Monoclinic Hg2SbPO4I2 from first principles

Hg2SbPO4I2 was derived from CdSbO2I (P21/m; itself a constructed crystal) by replacing Cd by Hg, then replacing 50% of the Sb by P in an ordered pattern.

Structure relaxed by HSE06+D3 in the program VASP. Relaxed separately: r2SCAN+D3(BJ) (our DFT code).

Computing times, on virtual CPUs of a shared AMD EPYC server
Method | k-points | One run
HSE06+D3 (VASP) | 2×3×2 | not given
r2SCAN+D3(BJ) (our DFT code) | 4×6×3 | 91 s on 1 CPU
r2SCAN+rVV10 (our DFT code) | 4×6×3 | 46 s on 1 CPU
DD-r2SCANH (VASP) | 2×3×2 | not given
One run is the wall time to compute the 10-atom cell from scratch, at fixed geometry with those k-points, plus any analysis of its bands, orbitals and charges, which differs between methods. One run of DD-r2SCANH (VASP) leaves out the run for its permittivity. Semilocal runs correct the energies, forces and stresses of HSE06+D3 (VASP) for a coarse k-mesh, and a single run's time leaves them out.

A machine-learned potential finds that this structure, once disturbed, distorts and gains at least 70 meV per atom. Spin-orbit coupling is left out of the properties listed below, though the crystal holds Hg, I and Sb. The formation energy's elemental references include the I2 molecule and orthorhombic P. HSE06+D3 (VASP): In tests on layered crystals, this functional mostly had a layer's own lattice within 1%, but put the layers 2 to 3% too far apart. The HSE06+D3 k-mesh is coarse, which can put its gap about 0.1 eV off.

The crystal is monoclinic (Pm). Its primitive cell in extended XYZ format, in Å:
10
Lattice="7.4707 0 0.7935 0 4.134 0 -0.7275 0 7.1659" pbc="T T T"
O 7.06 3.101 1.03
O -0.121 1.034 6.663
O -0.418 3.101 4.939
O 7.203 1.034 3.288
Hg 1.154 3.101 3.494
Hg 5.559 1.034 4.587
P 0.171 3.101 6.423
Sb 6.465 1.034 1.417
I 3.318 3.101 2.09
I 3.323 1.034 5.865

Band gap (eV): HSE06+D3 gives 2.45, r2SCAN+D3(BJ) gives 1.68
Formation energy (eV/atom): r2SCAN+D3(BJ) gives −0.939
Volume per atom (Å³): HSE06+D3 gives 22.37, r2SCAN+D3(BJ) gives 21.66
Harmonic-mean electron mass (m_e): r2SCAN+D3(BJ) gives 0.985

In HSE06+D3 the gap is indirect. VdW-DF2 in the program VASP disagrees on the volume per atom, giving 25.01 Å³. LDA in the program VASP disagrees on the volume per atom, giving 19.68 Å³. Local-orbital PBEsol+D3(BJ) in the program SIESTA has no result, as it relaxes the crystal to another structure. Local-orbital LDA in the program CP2K has no result, as its relaxation didn't settle in 14 steps.

At 0 K, HSE06+D3 finds it unstable, with imaginary vibration at the zone centre (down to 513i cm⁻¹).